Relaxed structures from a DFT study of these cases:
- a 2-atom Ti cluster on bare TaC(100)
- a single Ti adatom on bare TaC(100)
- a 3-atom Ti cluster on bare TaC(100)
- a 4-atom Ti cluster on bare TaC(100)
- a 5-atom Ti cluster on bare TaC(100)
- a 6-atom Ti cluster on bare TaC(100)

They can include metastable forms and reference structures, such as a clean host or a free molecule. Learned potentials proposed many of the starting structures, and made any amorphous part.

A slab (C52Ta52Ti4, net moment 3.1 μB), relaxed in RPBE with the first 52 atoms held:
108
Lattice="11.3545 0 0 0 11.3545 0 0 0 25.2" pbc="T T F"
C 0 0 2
Ta 2.184 0.437 2
C 4.367 0.873 2
Ta 6.551 1.31 2
C 8.734 1.747 2
Ta 10.918 2.184 2
C 1.747 2.62 2
Ta 3.93 3.057 2
C 6.114 3.494 2
Ta 8.298 3.93 2
C 10.481 4.367 2
Ta 1.31 4.804 2
C 3.494 5.24 2
Ta 5.677 5.677 2
C 7.861 6.114 2
Ta 10.044 6.551 2
C 0.873 6.987 2
Ta 3.057 7.424 2
C 5.24 7.861 2
Ta 7.424 8.298 2
C 9.608 8.734 2
Ta 0.437 9.171 2
C 2.62 9.608 2
Ta 4.804 10.044 2
C 6.987 10.481 2
Ta 9.171 10.918 2
Ta 0 0 4.227
C 2.184 0.437 4.227
Ta 4.367 0.873 4.227
C 6.551 1.31 4.227
Ta 8.734 1.747 4.227
C 10.918 2.184 4.227
Ta 1.747 2.62 4.227
C 3.93 3.057 4.227
Ta 6.114 3.494 4.227
C 8.298 3.93 4.227
Ta 10.481 4.367 4.227
C 1.31 4.804 4.227
Ta 3.494 5.24 4.227
C 5.677 5.677 4.227
Ta 7.861 6.114 4.227
C 10.044 6.551 4.227
Ta 0.873 6.987 4.227
C 3.057 7.424 4.227
Ta 5.24 7.861 4.227
C 7.424 8.298 4.227
Ta 9.608 8.734 4.227
C 0.437 9.171 4.227
Ta 2.62 9.608 4.227
C 4.804 10.044 4.227
Ta 6.987 10.481 4.227
C 9.171 10.918 4.227
Ta 2.182 0.433 6.412
Ta 6.549 1.308 6.426
Ta 10.921 2.204 6.434
Ta 3.918 3.068 6.439
Ta 8.306 3.937 6.431
Ta 5.67 5.679 6.425
C 0.874 6.985 6.445
Ta 7.431 8.296 6.426
Ta 4.798 10.036 6.435
Ta 9.173 10.917 6.418
C 0 0 6.501
C 4.366 0.87 6.498
C 8.733 1.75 6.497
C 1.746 2.616 6.515
C 6.113 3.493 6.497
C 10.478 4.366 6.515
Ta 1.306 4.816 6.546
C 3.497 5.236 6.515
C 7.859 6.113 6.527
C 5.246 7.859 6.528
C 9.608 8.74 6.515
Ta 0.444 9.151 6.454
C 2.62 9.609 6.514
C 6.987 10.479 6.497
Ta 10.066 6.543 6.552
Ta 3.042 7.405 6.552
Ta 4.381 0.873 8.596
Ta 8.73 1.732 8.594
Ta 1.754 2.566 8.629
Ta 6.124 3.474 8.594
Ta 7.832 6.111 8.63
Ta 0.869 7.021 8.626
Ta 5.268 7.882 8.633
Ta 9.583 8.778 8.633
Ta 2.626 9.652 8.634
Ta 6.978 10.49 8.596
Ta 11.348 11.342 8.6
Ta 10.433 4.322 8.695
C 1.313 4.779 8.73
Ta 3.555 5.211 8.69
C 2.185 0.432 8.794
C 6.549 1.308 8.786
C 10.908 2.173 8.805
C 3.938 3.045 8.809
C 8.286 3.925 8.804
C 5.688 5.673 8.808
C 10.043 6.559 8.824
C 3.061 7.425 8.826
C 7.42 8.302 8.807
C 0.433 9.195 8.819
C 4.811 10.047 8.803
C 9.168 10.923 8.791
Ti 1.308 4.802 10.784
Ti 10.646 6.596 10.86
Ti 2.494 7.226 10.861
Ti 0.976 6.444 12.977

A slab (C52Ta52Ti4, net moment 2.6 μB), relaxed in PBEsol with the first 52 atoms held:
108
Lattice="11.3545 0 0 0 11.3545 0 0 0 25.2" pbc="T T F"
C 0 0 2
Ta 2.184 0.437 2
C 4.367 0.873 2
Ta 6.551 1.31 2
C 8.734 1.747 2
Ta 10.918 2.184 2
C 1.747 2.62 2
Ta 3.93 3.057 2
C 6.114 3.494 2
Ta 8.298 3.93 2
C 10.481 4.367 2
Ta 1.31 4.804 2
C 3.494 5.24 2
Ta 5.677 5.677 2
C 7.861 6.114 2
Ta 10.044 6.551 2
C 0.873 6.987 2
Ta 3.057 7.424 2
C 5.24 7.861 2
Ta 7.424 8.298 2
C 9.608 8.734 2
Ta 0.437 9.171 2
C 2.62 9.608 2
Ta 4.804 10.044 2
C 6.987 10.481 2
Ta 9.171 10.918 2
Ta 0 0 4.227
C 2.184 0.437 4.227
Ta 4.367 0.873 4.227
C 6.551 1.31 4.227
Ta 8.734 1.747 4.227
C 10.918 2.184 4.227
Ta 1.747 2.62 4.227
C 3.93 3.057 4.227
Ta 6.114 3.494 4.227
C 8.298 3.93 4.227
Ta 10.481 4.367 4.227
C 1.31 4.804 4.227
Ta 3.494 5.24 4.227
C 5.677 5.677 4.227
Ta 7.861 6.114 4.227
C 10.044 6.551 4.227
Ta 0.873 6.987 4.227
C 3.057 7.424 4.227
Ta 5.24 7.861 4.227
C 7.424 8.298 4.227
Ta 9.608 8.734 4.227
C 0.437 9.171 4.227
Ta 2.62 9.608 4.227
C 4.804 10.044 4.227
Ta 6.987 10.481 4.227
C 9.171 10.918 4.227
Ta 2.183 0.434 6.376
Ta 6.548 1.308 6.387
Ta 10.918 2.203 6.391
Ta 3.921 3.067 6.397
Ta 8.304 3.936 6.392
Ta 5.671 5.679 6.388
C 0.874 6.986 6.403
Ta 7.43 8.295 6.387
Ta 0.444 9.152 6.408
Ta 4.799 10.036 6.393
Ta 9.172 10.918 6.38
C -0.001 0.001 6.455
C 4.365 0.869 6.454
C 8.733 1.75 6.453
C 1.746 2.617 6.466
C 6.112 3.493 6.453
C 10.476 4.365 6.464
Ta 1.304 4.821 6.482
C 3.497 5.235 6.464
C 7.859 6.113 6.477
Ta 10.065 6.542 6.487
Ta 3.043 7.404 6.487
C 5.247 7.859 6.478
C 9.608 8.741 6.468
C 2.621 9.61 6.468
C 6.987 10.479 6.454
Ta 4.38 0.874 8.519
Ta 8.729 1.73 8.518
Ta 1.754 2.569 8.542
Ta 6.126 3.475 8.518
Ta 7.834 6.112 8.547
Ta 0.866 7.034 8.543
Ta 5.266 7.881 8.55
Ta 9.586 8.778 8.549
Ta 2.622 9.652 8.55
Ta 6.979 10.488 8.52
Ta 11.348 11.344 8.521
Ta 10.432 4.316 8.601
C 1.312 4.782 8.641
Ta 3.558 5.207 8.598
C 2.185 0.433 8.698
C 6.549 1.307 8.695
C 10.909 2.177 8.713
C 3.937 3.047 8.715
C 8.288 3.925 8.71
C 5.688 5.672 8.715
C 10.044 6.557 8.727
C 3.061 7.424 8.728
C 7.42 8.3 8.712
C 0.432 9.198 8.715
C 4.81 10.045 8.708
C 9.168 10.921 8.698
Ti 1.303 4.827 10.65
Ti 10.636 6.539 10.72
Ti 2.522 7.181 10.722
Ti 0.962 6.571 12.689

A slab (C52Ta52Ti5, net moment 3.8 μB), relaxed in r2SCAN+rVV10 with the first 52 atoms held:
109
Lattice="11.3545 0 0 0 11.3545 0 0 0 25.2" pbc="T T F"
C 0 0 2
Ta 2.184 0.437 2
C 4.367 0.873 2
Ta 6.551 1.31 2
C 8.734 1.747 2
Ta 10.918 2.184 2
C 1.747 2.62 2
Ta 3.93 3.057 2
C 6.114 3.494 2
Ta 8.298 3.93 2
C 10.481 4.367 2
Ta 1.31 4.804 2
C 3.494 5.24 2
Ta 5.677 5.677 2
C 7.861 6.114 2
Ta 10.044 6.551 2
C 0.873 6.987 2
Ta 3.057 7.424 2
C 5.24 7.861 2
Ta 7.424 8.298 2
C 9.608 8.734 2
Ta 0.437 9.171 2
C 2.62 9.608 2
Ta 4.804 10.044 2
C 6.987 10.481 2
Ta 9.171 10.918 2
Ta 0 0 4.227
C 2.184 0.437 4.227
Ta 4.367 0.873 4.227
C 6.551 1.31 4.227
Ta 8.734 1.747 4.227
C 10.918 2.184 4.227
Ta 1.747 2.62 4.227
C 3.93 3.057 4.227
Ta 6.114 3.494 4.227
C 8.298 3.93 4.227
Ta 10.481 4.367 4.227
C 1.31 4.804 4.227
Ta 3.494 5.24 4.227
C 5.677 5.677 4.227
Ta 7.861 6.114 4.227
C 10.044 6.551 4.227
Ta 0.873 6.987 4.227
C 3.057 7.424 4.227
Ta 5.24 7.861 4.227
C 7.424 8.298 4.227
Ta 9.608 8.734 4.227
C 0.437 9.171 4.227
Ta 2.62 9.608 4.227
C 4.804 10.044 4.227
Ta 6.987 10.481 4.227
C 9.171 10.918 4.227
Ta 2.183 0.419 6.405
Ta 6.556 1.3 6.39
Ta 10.919 2.174 6.381
Ta 3.933 3.072 6.391
Ta 8.284 3.945 6.391
Ta 1.321 4.818 6.394
Ta 10.037 6.573 6.406
C 5.237 7.862 6.401
Ta 9.175 10.893 6.406
C 0.004 0.002 6.485
C 4.371 0.876 6.482
C 8.738 1.744 6.465
C 1.747 2.62 6.463
C 6.112 3.495 6.486
C 10.474 4.368 6.461
C 3.488 5.24 6.485
Ta 5.664 5.712 6.498
C 7.86 6.11 6.479
C 0.87 6.982 6.465
Ta 3.049 7.432 6.491
Ta 7.425 8.297 6.493
C 9.611 8.733 6.487
Ta 0.453 9.159 6.505
C 2.625 9.612 6.455
Ta 4.81 10.013 6.5
C 6.994 10.485 6.48
Ta 8.746 1.756 8.531
Ta 1.737 2.613 8.531
Ta 10.481 4.344 8.525
Ta 11.345 0.051 8.579
Ta 4.356 0.916 8.553
Ta 6.128 3.462 8.555
Ta 3.467 5.17 8.624
Ta 7.902 6.062 8.62
Ta 0.829 6.913 8.61
C 3.037 7.416 8.631
Ta 5.244 7.867 8.576
Ta 9.618 8.741 8.621
Ta 2.615 9.681 8.632
Ta 7.009 10.55 8.629
C 2.194 0.465 8.714
C 6.558 1.323 8.726
C 10.918 2.183 8.713
C 3.928 3.05 8.726
C 8.298 3.921 8.719
C 1.298 4.785 8.72
C 5.669 5.663 8.738
C 10.042 6.518 8.712
C 7.449 8.305 8.65
C 0.437 9.174 8.69
C 4.805 10.066 8.732
C 9.174 10.945 8.711
Ti 3.046 7.501 10.636
Ti 7.396 8.301 10.645
Ti 5.542 6.321 10.741
Ti 0.65 9.026 10.68
Ti 4.913 9.463 10.77

A slab (C52Ta52Ti5, net moment 6.2 μB), relaxed in r2SCAN+rVV10 with the first 52 atoms held:
109
Lattice="11.3545 0 0 0 11.3545 0 0 0 25.2" pbc="T T F"
C 0 0 2
Ta 2.184 0.437 2
C 4.367 0.873 2
Ta 6.551 1.31 2
C 8.734 1.747 2
Ta 10.918 2.184 2
C 1.747 2.62 2
Ta 3.93 3.057 2
C 6.114 3.494 2
Ta 8.298 3.93 2
C 10.481 4.367 2
Ta 1.31 4.804 2
C 3.494 5.24 2
Ta 5.677 5.677 2
C 7.861 6.114 2
Ta 10.044 6.551 2
C 0.873 6.987 2
Ta 3.057 7.424 2
C 5.24 7.861 2
Ta 7.424 8.298 2
C 9.608 8.734 2
Ta 0.437 9.171 2
C 2.62 9.608 2
Ta 4.804 10.044 2
C 6.987 10.481 2
Ta 9.171 10.918 2
Ta 0 0 4.227
C 2.184 0.437 4.227
Ta 4.367 0.873 4.227
C 6.551 1.31 4.227
Ta 8.734 1.747 4.227
C 10.918 2.184 4.227
Ta 1.747 2.62 4.227
C 3.93 3.057 4.227
Ta 6.114 3.494 4.227
C 8.298 3.93 4.227
Ta 10.481 4.367 4.227
C 1.31 4.804 4.227
Ta 3.494 5.24 4.227
C 5.677 5.677 4.227
Ta 7.861 6.114 4.227
C 10.044 6.551 4.227
Ta 0.873 6.987 4.227
C 3.057 7.424 4.227
Ta 5.24 7.861 4.227
C 7.424 8.298 4.227
Ta 9.608 8.734 4.227
C 0.437 9.171 4.227
Ta 2.62 9.608 4.227
C 4.804 10.044 4.227
Ta 6.987 10.481 4.227
C 9.171 10.918 4.227
C 8.74 1.746 6.427
Ta 3.942 3.03 6.409
Ta 1.302 4.783 6.389
Ta 5.696 5.662 6.393
Ta 10.037 6.538 6.388
Ta 3.058 7.441 6.373
Ta 7.418 8.306 6.385
Ta 0.434 9.189 6.399
Ta 4.799 10.076 6.404
Ta 2.161 0.453 6.522
C 4.364 0.875 6.495
Ta 6.56 1.319 6.514
Ta 10.919 2.174 6.514
C 1.75 2.627 6.466
C 6.117 3.497 6.479
Ta 8.31 3.902 6.514
C 10.488 4.369 6.485
C 3.5 5.242 6.466
C 7.862 6.117 6.497
C 0.874 6.988 6.466
C 5.238 7.864 6.469
C 9.604 8.728 6.491
C 2.616 9.607 6.49
C 6.979 10.48 6.487
Ta 9.164 10.948 6.51
C 11.347 11.35 6.463
Ta 3.492 5.27 8.53
Ta 0.888 6.997 8.534
Ta 5.227 7.849 8.537
Ta 4.352 0.862 8.635
Ta 8.732 1.74 8.63
C 10.938 2.194 8.647
Ta 1.795 2.696 8.616
Ta 6.06 3.559 8.629
Ta 10.519 4.448 8.629
Ta 7.844 6.15 8.588
Ta 9.622 8.683 8.565
Ta 2.63 9.554 8.584
Ta 6.958 10.4 8.632
Ta 0.017 11.271 8.643
C 2.179 0.435 8.701
C 6.527 1.306 8.671
C 3.934 3.092 8.729
C 8.307 3.943 8.7
C 1.321 4.824 8.733
C 5.67 5.691 8.724
C 10.052 6.559 8.734
C 3.057 7.426 8.721
C 7.416 8.285 8.742
C 0.43 9.142 8.727
C 4.802 10.023 8.726
C 9.17 10.891 8.724
Ti 10.94 2.131 10.642
Ti 9.088 0.062 10.727
Ti 2.011 0.609 10.691
Ti 6.569 1.325 10.655
Ti 8.368 3.519 10.693

A slab (C52Ta52Ti5, net moment 6.2 μB), relaxed in r2SCAN+rVV10 with the first 52 atoms held:
109
Lattice="11.3545 0 0 0 11.3545 0 0 0 25.2" pbc="T T F"
C 0 0 2
Ta 2.184 0.437 2
C 4.367 0.873 2
Ta 6.551 1.31 2
C 8.734 1.747 2
Ta 10.918 2.184 2
C 1.747 2.62 2
Ta 3.93 3.057 2
C 6.114 3.494 2
Ta 8.298 3.93 2
C 10.481 4.367 2
Ta 1.31 4.804 2
C 3.494 5.24 2
Ta 5.677 5.677 2
C 7.861 6.114 2
Ta 10.044 6.551 2
C 0.873 6.987 2
Ta 3.057 7.424 2
C 5.24 7.861 2
Ta 7.424 8.298 2
C 9.608 8.734 2
Ta 0.437 9.171 2
C 2.62 9.608 2
Ta 4.804 10.044 2
C 6.987 10.481 2
Ta 9.171 10.918 2
Ta 0 0 4.227
C 2.184 0.437 4.227
Ta 4.367 0.873 4.227
C 6.551 1.31 4.227
Ta 8.734 1.747 4.227
C 10.918 2.184 4.227
Ta 1.747 2.62 4.227
C 3.93 3.057 4.227
Ta 6.114 3.494 4.227
C 8.298 3.93 4.227
Ta 10.481 4.367 4.227
C 1.31 4.804 4.227
Ta 3.494 5.24 4.227
C 5.677 5.677 4.227
Ta 7.861 6.114 4.227
C 10.044 6.551 4.227
Ta 0.873 6.987 4.227
C 3.057 7.424 4.227
Ta 5.24 7.861 4.227
C 7.424 8.298 4.227
Ta 9.608 8.734 4.227
C 0.437 9.171 4.227
Ta 2.62 9.608 4.227
C 4.804 10.044 4.227
Ta 6.987 10.481 4.227
C 9.171 10.918 4.227
Ta 2.187 0.419 6.401
Ta 6.556 1.302 6.386
Ta 10.918 2.169 6.374
Ta 3.937 3.069 6.388
Ta 8.279 3.945 6.391
Ta 1.319 4.824 6.389
Ta 10.033 6.58 6.409
C 5.236 7.862 6.424
Ta 9.176 10.886 6.404
C 0.004 0.002 6.488
C 4.371 0.879 6.49
C 8.737 1.743 6.468
C 1.747 2.619 6.465
C 6.113 3.49 6.498
C 10.473 4.368 6.464
C 3.487 5.238 6.486
Ta 5.665 5.706 6.511
C 7.858 6.111 6.478
C 0.871 6.982 6.467
Ta 3.059 7.434 6.513
Ta 7.414 8.29 6.514
C 9.61 8.732 6.495
Ta 0.457 9.156 6.521
C 2.627 9.611 6.462
Ta 4.81 10.014 6.51
C 6.995 10.484 6.486
Ta 8.748 1.76 8.536
Ta 1.732 2.61 8.532
Ta 10.483 4.337 8.528
Ta 11.344 0.055 8.583
Ta 4.353 0.925 8.565
Ta 6.13 3.457 8.588
Ta 3.455 5.158 8.63
Ta 7.915 6.047 8.627
Ta 0.826 6.91 8.615
C 3.036 7.415 8.648
Ta 5.244 7.865 8.627
Ta 9.622 8.745 8.637
Ta 2.603 9.691 8.643
Ta 7.018 10.564 8.632
C 2.19 0.465 8.726
C 6.559 1.322 8.743
C 10.918 2.183 8.72
C 3.922 3.048 8.734
C 8.305 3.916 8.723
C 1.298 4.784 8.73
C 5.667 5.665 8.701
C 10.041 6.516 8.73
C 7.446 8.301 8.671
C 0.441 9.173 8.699
C 4.806 10.069 8.721
C 9.173 10.939 8.725
Ti 3.033 7.484 10.643
Ti 5.602 6.095 10.696
Ti 7.406 8.281 10.655
Ti 0.602 9.013 10.689
Ti 4.888 9.561 10.725

A slab (C52Ta52Ti5, net moment 0.8 μB), relaxed in r2SCAN+rVV10 with the first 52 atoms held:
109
Lattice="11.3545 0 0 0 11.3545 0 0 0 25.2" pbc="T T F"
C 0 0 2
Ta 2.184 0.437 2
C 4.367 0.873 2
Ta 6.551 1.31 2
C 8.734 1.747 2
Ta 10.918 2.184 2
C 1.747 2.62 2
Ta 3.93 3.057 2
C 6.114 3.494 2
Ta 8.298 3.93 2
C 10.481 4.367 2
Ta 1.31 4.804 2
C 3.494 5.24 2
Ta 5.677 5.677 2
C 7.861 6.114 2
Ta 10.044 6.551 2
C 0.873 6.987 2
Ta 3.057 7.424 2
C 5.24 7.861 2
Ta 7.424 8.298 2
C 9.608 8.734 2
Ta 0.437 9.171 2
C 2.62 9.608 2
Ta 4.804 10.044 2
C 6.987 10.481 2
Ta 9.171 10.918 2
Ta 0 0 4.227
C 2.184 0.437 4.227
Ta 4.367 0.873 4.227
C 6.551 1.31 4.227
Ta 8.734 1.747 4.227
C 10.918 2.184 4.227
Ta 1.747 2.62 4.227
C 3.93 3.057 4.227
Ta 6.114 3.494 4.227
C 8.298 3.93 4.227
Ta 10.481 4.367 4.227
C 1.31 4.804 4.227
Ta 3.494 5.24 4.227
C 5.677 5.677 4.227
Ta 7.861 6.114 4.227
C 10.044 6.551 4.227
Ta 0.873 6.987 4.227
C 3.057 7.424 4.227
Ta 5.24 7.861 4.227
C 7.424 8.298 4.227
Ta 9.608 8.734 4.227
C 0.437 9.171 4.227
Ta 2.62 9.608 4.227
C 4.804 10.044 4.227
Ta 6.987 10.481 4.227
C 9.171 10.918 4.227
Ta 6.535 1.292 6.393
Ta 10.938 2.167 6.395
Ta 3.92 3.042 6.398
Ta 8.298 3.93 6.377
Ta 1.321 4.818 6.398
Ta 5.658 5.693 6.395
Ta 10.06 6.569 6.394
Ta 7.411 8.306 6.396
Ta 9.185 10.909 6.396
C 0 0.004 6.473
Ta 2.194 0.412 6.517
C 4.371 0.873 6.472
C 8.736 1.747 6.468
C 1.748 2.62 6.489
C 6.114 3.492 6.469
C 10.482 4.368 6.469
C 3.493 5.241 6.488
C 7.859 6.114 6.468
C 0.87 6.987 6.473
Ta 3.047 7.449 6.517
C 5.241 7.857 6.472
C 9.607 8.735 6.489
Ta 0.461 9.181 6.521
C 2.621 9.608 6.468
Ta 4.781 10.034 6.52
C 6.988 10.48 6.489
Ta 8.721 1.767 8.535
Ta 6.135 3.508 8.535
Ta 10.461 4.353 8.535
Ta 7.875 6.094 8.535
Ta 11.276 0.052 8.625
Ta 4.424 0.95 8.625
Ta 1.726 2.665 8.59
Ta 3.515 5.196 8.59
Ta 0.817 6.911 8.626
Ta 5.319 7.808 8.625
Ta 9.563 8.713 8.588
Ta 7.033 10.502 8.589
C 2.187 0.446 8.673
C 6.566 1.323 8.724
C 10.906 2.197 8.725
C 3.943 3.064 8.744
C 8.298 3.93 8.706
C 1.298 4.796 8.744
C 5.69 5.664 8.725
C 10.03 6.538 8.725
C 3.054 7.415 8.673
C 7.433 8.285 8.743
C 0.428 9.174 8.676
Ta 2.62 9.608 8.729
C 4.814 10.041 8.676
C 9.163 10.93 8.743
Ti 2.194 0.446 10.666
Ti 3.05 7.415 10.665
Ti 0.444 9.183 10.669
Ti 4.797 10.032 10.669
Ti 2.619 9.607 11.682

A slab (C52Ta52Ti5, net moment 3 μB), relaxed in RPBE with the first 52 atoms held:
109
Lattice="11.3545 0 0 0 11.3545 0 0 0 25.2" pbc="T T F"
C 0 0 2
Ta 2.184 0.437 2
C 4.367 0.873 2
Ta 6.551 1.31 2
C 8.734 1.747 2
Ta 10.918 2.184 2
C 1.747 2.62 2
Ta 3.93 3.057 2
C 6.114 3.494 2
Ta 8.298 3.93 2
C 10.481 4.367 2
Ta 1.31 4.804 2
C 3.494 5.24 2
Ta 5.677 5.677 2
C 7.861 6.114 2
Ta 10.044 6.551 2
C 0.873 6.987 2
Ta 3.057 7.424 2
C 5.24 7.861 2
Ta 7.424 8.298 2
C 9.608 8.734 2
Ta 0.437 9.171 2
C 2.62 9.608 2
Ta 4.804 10.044 2
C 6.987 10.481 2
Ta 9.171 10.918 2
Ta 0 0 4.227
C 2.184 0.437 4.227
Ta 4.367 0.873 4.227
C 6.551 1.31 4.227
Ta 8.734 1.747 4.227
C 10.918 2.184 4.227
Ta 1.747 2.62 4.227
C 3.93 3.057 4.227
Ta 6.114 3.494 4.227
C 8.298 3.93 4.227
Ta 10.481 4.367 4.227
C 1.31 4.804 4.227
Ta 3.494 5.24 4.227
C 5.677 5.677 4.227
Ta 7.861 6.114 4.227
C 10.044 6.551 4.227
Ta 0.873 6.987 4.227
C 3.057 7.424 4.227
Ta 5.24 7.861 4.227
C 7.424 8.298 4.227
Ta 9.608 8.734 4.227
C 0.437 9.171 4.227
Ta 2.62 9.608 4.227
C 4.804 10.044 4.227
Ta 6.987 10.481 4.227
C 9.171 10.918 4.227
Ta 2.188 0.417 6.438
Ta 6.554 1.302 6.425
Ta 10.919 2.173 6.412
Ta 3.932 3.069 6.425
Ta 8.285 3.947 6.426
Ta 1.316 4.82 6.426
Ta 10.033 6.571 6.439
C 5.237 7.862 6.443
Ta 9.174 10.896 6.437
C 0.006 0.003 6.519
C 4.371 0.877 6.518
C 8.737 1.745 6.497
C 1.746 2.619 6.495
C 6.112 3.494 6.524
C 10.473 4.367 6.494
C 3.488 5.238 6.518
C 7.857 6.111 6.513
C 0.87 6.982 6.499
Ta 3.049 7.433 6.531
Ta 7.424 8.295 6.532
C 9.612 8.733 6.527
C 2.627 9.611 6.488
C 6.995 10.486 6.517
Ta 5.665 5.707 6.555
Ta 0.457 9.158 6.561
Ta 4.813 10.018 6.551
Ta 11.346 0.05 8.641
Ta 4.358 0.916 8.62
Ta 8.745 1.756 8.593
Ta 1.734 2.614 8.592
Ta 6.127 3.463 8.626
Ta 10.478 4.343 8.588
Ta 5.241 7.867 8.643
Ta 3.461 5.173 8.685
Ta 7.896 6.065 8.692
Ta 0.826 6.916 8.678
C 3.035 7.415 8.695
C 7.451 8.305 8.714
Ta 9.628 8.747 8.685
Ta 2.619 9.678 8.699
Ta 7.014 10.543 8.694
C 2.193 0.464 8.802
C 6.559 1.323 8.81
C 10.917 2.184 8.793
C 3.927 3.05 8.811
C 8.296 3.919 8.802
C 1.295 4.783 8.8
C 5.662 5.672 8.828
C 10.039 6.522 8.793
C 0.447 9.171 8.771
C 4.809 10.06 8.831
C 9.178 10.942 8.792
Ti 2.983 7.481 10.719
Ti 7.43 8.285 10.73
Ti 5.558 6.347 10.848
Ti 0.715 9.04 10.77
Ti 4.927 9.414 10.883

A slab (C52Ta52Ti5, net moment 1.9 μB), relaxed in PBEsol with the first 52 atoms held:
109
Lattice="11.3545 0 0 0 11.3545 0 0 0 25.2" pbc="T T F"
C 0 0 2
Ta 2.184 0.437 2
C 4.367 0.873 2
Ta 6.551 1.31 2
C 8.734 1.747 2
Ta 10.918 2.184 2
C 1.747 2.62 2
Ta 3.93 3.057 2
C 6.114 3.494 2
Ta 8.298 3.93 2
C 10.481 4.367 2
Ta 1.31 4.804 2
C 3.494 5.24 2
Ta 5.677 5.677 2
C 7.861 6.114 2
Ta 10.044 6.551 2
C 0.873 6.987 2
Ta 3.057 7.424 2
C 5.24 7.861 2
Ta 7.424 8.298 2
C 9.608 8.734 2
Ta 0.437 9.171 2
C 2.62 9.608 2
Ta 4.804 10.044 2
C 6.987 10.481 2
Ta 9.171 10.918 2
Ta 0 0 4.227
C 2.184 0.437 4.227
Ta 4.367 0.873 4.227
C 6.551 1.31 4.227
Ta 8.734 1.747 4.227
C 10.918 2.184 4.227
Ta 1.747 2.62 4.227
C 3.93 3.057 4.227
Ta 6.114 3.494 4.227
C 8.298 3.93 4.227
Ta 10.481 4.367 4.227
C 1.31 4.804 4.227
Ta 3.494 5.24 4.227
C 5.677 5.677 4.227
Ta 7.861 6.114 4.227
C 10.044 6.551 4.227
Ta 0.873 6.987 4.227
C 3.057 7.424 4.227
Ta 5.24 7.861 4.227
C 7.424 8.298 4.227
Ta 9.608 8.734 4.227
C 0.437 9.171 4.227
Ta 2.62 9.608 4.227
C 4.804 10.044 4.227
Ta 6.987 10.481 4.227
C 9.171 10.918 4.227
Ta 2.187 0.417 6.4
Ta 6.556 1.304 6.387
Ta 10.919 2.173 6.376
Ta 3.931 3.067 6.386
Ta 8.285 3.946 6.388
Ta 1.315 4.819 6.387
Ta 10.034 6.569 6.401
C 5.237 7.862 6.39
C 2.629 9.611 6.439
Ta 9.174 10.898 6.396
C 0.006 0.003 6.471
C 4.371 0.877 6.471
C 8.738 1.745 6.452
C 1.746 2.618 6.451
C 6.112 3.495 6.475
C 10.473 4.367 6.451
C 3.487 5.237 6.471
Ta 5.666 5.708 6.494
C 7.857 6.11 6.466
C 0.87 6.981 6.451
Ta 3.049 7.436 6.469
Ta 7.422 8.293 6.466
C 9.611 8.733 6.479
Ta 0.459 9.156 6.496
Ta 4.814 10.017 6.493
C 6.996 10.487 6.469
Ta 4.357 0.917 8.539
Ta 8.744 1.756 8.516
Ta 1.734 2.614 8.515
Ta 6.127 3.463 8.544
Ta 10.477 4.344 8.513
Ta 11.345 0.049 8.555
Ta 3.463 5.176 8.596
Ta 7.894 6.067 8.604
Ta 0.825 6.914 8.592
C 3.037 7.414 8.605
Ta 5.242 7.869 8.55
C 7.451 8.306 8.623
Ta 9.623 8.747 8.59
Ta 2.631 9.677 8.61
Ta 7.011 10.542 8.602
C 2.194 0.462 8.713
C 6.559 1.323 8.714
C 10.917 2.18 8.701
C 3.927 3.052 8.714
C 8.295 3.921 8.709
C 1.297 4.784 8.705
C 5.661 5.674 8.744
C 10.04 6.521 8.703
C 0.451 9.169 8.683
C 4.811 10.062 8.745
C 9.178 10.94 8.701
Ti 3.006 7.506 10.588
Ti 7.412 8.282 10.597
Ti 0.75 9.03 10.634
Ti 5.548 6.378 10.718
Ti 4.939 9.376 10.745
